Relaxed structures from a DFT study of one Fe atom on free-standing monolayer 1T-HfSe2 with two Se vacancies, one in each face and as close as they can be

They can include metastable forms and reference structures, such as a clean host or a free molecule. Learned potentials proposed many of the starting structures, and made any amorphous part.

A slab (FeHf16Se30, net moment 2 μB), relaxed in r2SCAN+rVV10:
47
Lattice="15.019 0 0 -7.5095 13.0068 0 0 0 17" pbc="T T F"
Se -4.675 12.431 6.717
Se 4.753 2.728 6.944
Se 0.852 2.677 6.965
Se -0.977 5.939 7.001
Se 2.821 5.945 6.962
Se 10.309 5.942 6.991
Se 6.563 5.985 7.034
Se -2.832 9.218 6.968
Se 0.924 9.217 7.005
Se 8.424 9.237 6.977
Se -0.93 12.49 6.953
Se 12.241 2.638 7.08
Se 8.494 2.716 7.061
Se 4.668 9.308 7.086
Se 2.874 12.447 7.117
Hf 2.797 1.544 8.326
Hf 6.536 1.647 8.536
Hf 0.955 4.871 8.53
Hf -0.984 8.137 8.508
Hf 2.758 8.052 8.55
Hf 10.289 8.161 8.495
Hf -2.882 11.43 8.498
Hf -6.436 11.467 8.451
Hf -0.953 1.754 8.633
Hf 4.697 4.863 8.58
Hf 8.435 4.896 8.62
Hf 12.157 4.941 8.575
Hf 6.567 8.155 8.578
Hf 0.814 11.384 8.553
Hf 10.283 1.62 8.666
Hf 4.43 11.241 8.84
Se 2.774 3.665 10.026
Se 6.654 10.469 9.997
Se 12.311 0.522 10.127
Se 4.673 0.586 10.107
Se 0.899 7.02 10.094
Se 4.677 7.047 10.119
Se -2.837 7.068 10.111
Se 8.446 7.099 10.127
Se -4.721 10.334 10.137
Se -1.024 10.308 10.095
Se 8.409 0.521 10.152
Se -0.901 3.78 10.168
Se 6.552 3.792 10.151
Se 10.325 3.816 10.17
Se 2.659 10.205 10.263
Fe -5.142 12.785 10.283

A slab (FeHf16Se30), relaxed in r2SCAN+rVV10:
47
Lattice="15.019 0 0 -7.5095 13.0068 0 0 0 17" pbc="T T F"
Se 4.721 2.717 6.738
Se -0.906 5.964 6.682
Se 2.879 6.01 6.69
Se 6.651 6.025 6.706
Se 10.371 5.989 6.734
Se 0.942 2.64 6.824
Se 8.483 2.693 6.756
Se 12.287 2.653 6.807
Se 1.011 9.233 6.767
Se -0.944 12.39 6.847
Se 2.957 12.46 6.84
Se -2.783 9.294 6.892
Se 4.82 9.338 6.893
Se 8.526 9.388 6.951
Hf 0.978 4.965 8.239
Hf 6.63 1.624 8.339
Hf 10.314 1.654 8.349
Hf -2.798 4.896 8.319
Hf 8.497 4.86 8.342
Hf 4.791 4.951 8.274
Hf -0.827 8.051 8.283
Hf 2.856 8.11 8.299
Hf 2.922 1.999 8.408
Hf -4.565 8.008 8.408
Hf 6.587 8.023 8.377
Hf 1.04 11.383 8.356
Hf -0.959 1.838 8.512
Hf -2.448 11.197 8.63
Hf 4.542 11.308 8.579
Hf 8.506 10.894 8.971
Se 1.121 0.388 9.631
Se 4.604 0.509 9.767
Se 8.457 0.559 9.926
Se 6.6 3.793 9.884
Se 10.358 3.817 9.904
Se -2.695 6.988 9.929
Se 1.016 7.022 9.88
Se 4.716 7.015 9.914
Se 8.498 7.002 9.919
Se -0.878 3.874 9.989
Se 2.866 3.927 9.966
Fe 6.503 12.446 9.956
Se 12.099 0.687 10.089
Se -0.712 10.17 10.074
Se 2.79 10.224 10.06
Se -4.446 10.141 10.18
Se 6.5 10.093 10.318

A slab (FeHf16Se30), relaxed in r2SCAN+rVV10:
47
Lattice="15.019 0 0 -7.5095 13.0068 0 0 0 17" pbc="T T F"
Se 4.695 2.726 6.736
Se 8.525 2.745 6.706
Se 10.354 5.984 6.734
Se -2.817 9.237 6.68
Se -0.884 12.492 6.688
Se 2.73 5.99 6.846
Se 6.555 5.996 6.756
Se 0.974 9.262 6.765
Se 4.741 9.335 6.839
Se 8.423 9.31 6.805
Se -4.772 12.499 6.821
Se -0.871 5.945 6.891
Se 2.969 12.51 6.893
Se 12.376 2.686 6.951
Hf -2.739 11.368 8.237
Hf 6.665 1.67 8.272
Hf 4.704 4.926 8.339
Hf 8.439 4.926 8.342
Hf -4.687 8.132 8.317
Hf 6.572 8.101 8.348
Hf -0.969 8.262 8.282
Hf 0.923 11.422 8.297
Hf 3.172 1.527 8.404
Hf 10.222 1.69 8.377
Hf -2.876 5.047 8.408
Hf 2.851 8.212 8.354
Hf -6.415 11.253 8.51
Hf 0.945 5.284 8.629
Hf 4.536 11.283 8.577
Hf 13.666 1.918 8.974
Se 0.876 0.774 9.628
Se 2.723 3.728 9.765
Se 8.414 0.574 9.913
Se 6.567 3.815 9.882
Se 10.295 3.856 9.92
Se 4.695 7.04 9.925
Se 8.467 7.059 9.903
Se -2.823 7.176 9.929
Se -0.938 10.372 9.878
Se 4.814 0.515 9.962
Se -4.611 10.306 9.987
Fe 6.502 12.412 9.955
Se 0.925 7.302 10.072
Se 6.625 10.131 10.088
Se 2.722 10.306 10.057
Se -0.969 4.085 10.181
Se 11.971 0.577 10.32

A slab (FeHf16Se30), relaxed in r2SCAN+rVV10:
47
Lattice="15.019 0 0 -7.5095 13.0068 0 0 0 17" pbc="T T F"
Se -4.484 12.421 6.681
Se 8.457 8.918 6.82
Se 4.768 2.693 6.94
Se 0.862 2.87 6.91
Se 6.565 5.699 6.926
Fe 0.985 0.588 7.044
Se 12.099 2.694 7.011
Se 2.673 12.486 7.034
Se 8.427 2.628 7.12
Se 10.311 5.825 7.072
Se -0.978 5.943 7.096
Se 2.794 5.96 7.074
Se -2.808 9.145 7.08
Se 0.922 9.185 7.117
Se -0.927 12.426 7.087
Se 4.765 9.272 7.232
Se 6.611 12.227 7.371
Hf -6.18 11.085 8.029
Hf 2.952 1.718 8.42
Hf 6.543 7.716 8.37
Hf 13.904 1.747 8.488
Hf 4.638 4.788 8.644
Hf 10.364 7.954 8.593
Hf -2.735 11.311 8.623
Hf 4.314 11.474 8.592
Hf 6.565 1.579 8.701
Hf 8.456 4.739 8.717
Hf 0.917 4.899 8.65
Hf 12.175 4.868 8.681
Hf -0.951 8.076 8.657
Hf 2.786 8.075 8.66
Hf 0.823 11.331 8.726
Hf 10.227 1.633 8.761
Se 4.519 0.491 10.106
Se 8.359 7.055 10.108
Se -4.886 10.314 10.05
Se 12.259 0.501 10.177
Se -0.935 3.69 10.193
Se 2.747 3.666 10.16
Se 6.514 3.737 10.233
Se 0.933 7.005 10.242
Se 4.758 7.01 10.153
Se 8.372 0.509 10.31
Se 10.304 3.764 10.319
Se -2.866 7.017 10.266
Se -1.037 10.256 10.294
Se 2.793 10.274 10.262

A slab (FeHf16Se30, net moment 2 μB), relaxed in r2SCAN+rVV10:
47
Lattice="15.019 0 0 -7.5095 13.0068 0 0 0 17" pbc="T T F"
Se 12.151 2.706 6.846
Se 4.775 2.76 6.838
Se -0.936 5.963 6.847
Se -2.815 9.219 6.846
Se 8.417 9.174 6.845
Se 0.923 2.664 6.875
Se 8.458 2.72 6.929
Se 2.865 5.994 6.876
Se 6.583 5.968 6.929
Se 10.306 5.952 6.857
Se 0.983 9.241 6.885
Se -4.742 12.479 6.874
Se -0.888 12.496 6.875
Se 4.735 9.33 7.004
Se 2.936 12.446 7.004
Hf 2.977 1.722 8.267
Hf -0.997 1.843 8.403
Hf -2.841 4.945 8.429
Hf 0.956 4.923 8.394
Hf -4.649 8.078 8.428
Hf -0.925 8.14 8.381
Hf -6.414 11.226 8.401
Hf -2.77 11.377 8.393
Hf 6.64 1.631 8.505
Hf 10.337 1.661 8.479
Hf 4.73 4.939 8.505
Hf 8.462 4.888 8.513
Hf 2.817 8.119 8.465
Hf 6.605 8.126 8.479
Hf 0.927 11.391 8.464
Hf 4.588 11.323 8.718
Fe 6.794 12.597 9.748
Se 4.622 0.556 9.947
Se 2.79 3.729 9.948
Se -0.903 3.822 10.011
Se 10.361 3.827 10.032
Se 0.931 7.043 9.984
Se -2.778 7.07 10.009
Se 8.493 7.063 10.032
Se -4.654 10.318 10.009
Se -0.947 10.296 9.983
Se 8.449 0.541 10.062
Se 12.212 0.665 10.12
Se 6.584 3.804 10.055
Se 4.691 7.05 10.063
Se 6.68 10.247 10.118
Se 2.767 10.272 10.162

A slab (FeHf16Se30), relaxed in r2SCAN+rVV10:
47
Lattice="15.019 0 0 -7.5095 13.0068 0 0 0 17" pbc="T T F"
Se 1.002 2.918 6.683
Se 11.953 2.868 6.821
Se 4.713 2.787 6.939
Se 8.218 2.84 6.926
Se -4.595 12.325 6.909
Fe 0.999 0.564 7.043
Se 4.638 9.084 7.032
Se 8.382 9.136 7.009
Se -0.994 6.007 7.08
Se 2.787 5.996 7.087
Se 6.489 5.988 7.119
Se 10.2 6.021 7.073
Se -2.854 9.194 7.094
Se 0.904 9.217 7.115
Se -0.953 12.451 7.072
Se 2.899 12.502 7.229
Se 6.382 12.622 7.366
Hf -1.001 2.114 8.033
Hf 2.962 1.701 8.421
Hf 9.952 1.812 8.37
Hf 8.463 11.172 8.485
Hf 6.463 1.626 8.642
Hf 0.916 4.988 8.624
Hf 12.071 5.003 8.593
Hf 4.583 11.013 8.589
Hf -2.811 11.357 8.649
Hf 4.648 4.9 8.699
Hf 8.331 4.958 8.716
Hf 2.713 8.06 8.725
Hf 10.302 8.116 8.679
Hf -0.993 8.152 8.656
Hf 0.875 11.387 8.659
Hf 6.526 8.046 8.759
Se -1.022 3.624 10.051
Se 2.684 3.672 10.106
Se 10.288 3.716 10.107
Se 4.548 0.549 10.16
Se 8.448 0.619 10.152
Se 6.492 3.777 10.231
Se -0.979 10.317 10.242
Se -4.783 10.357 10.19
Se 6.562 10.37 10.174
Se -2.868 7.022 10.265
Se 0.853 6.987 10.293
Se 4.625 7 10.308
Se 8.41 7.046 10.317
Se 2.783 10.294 10.258
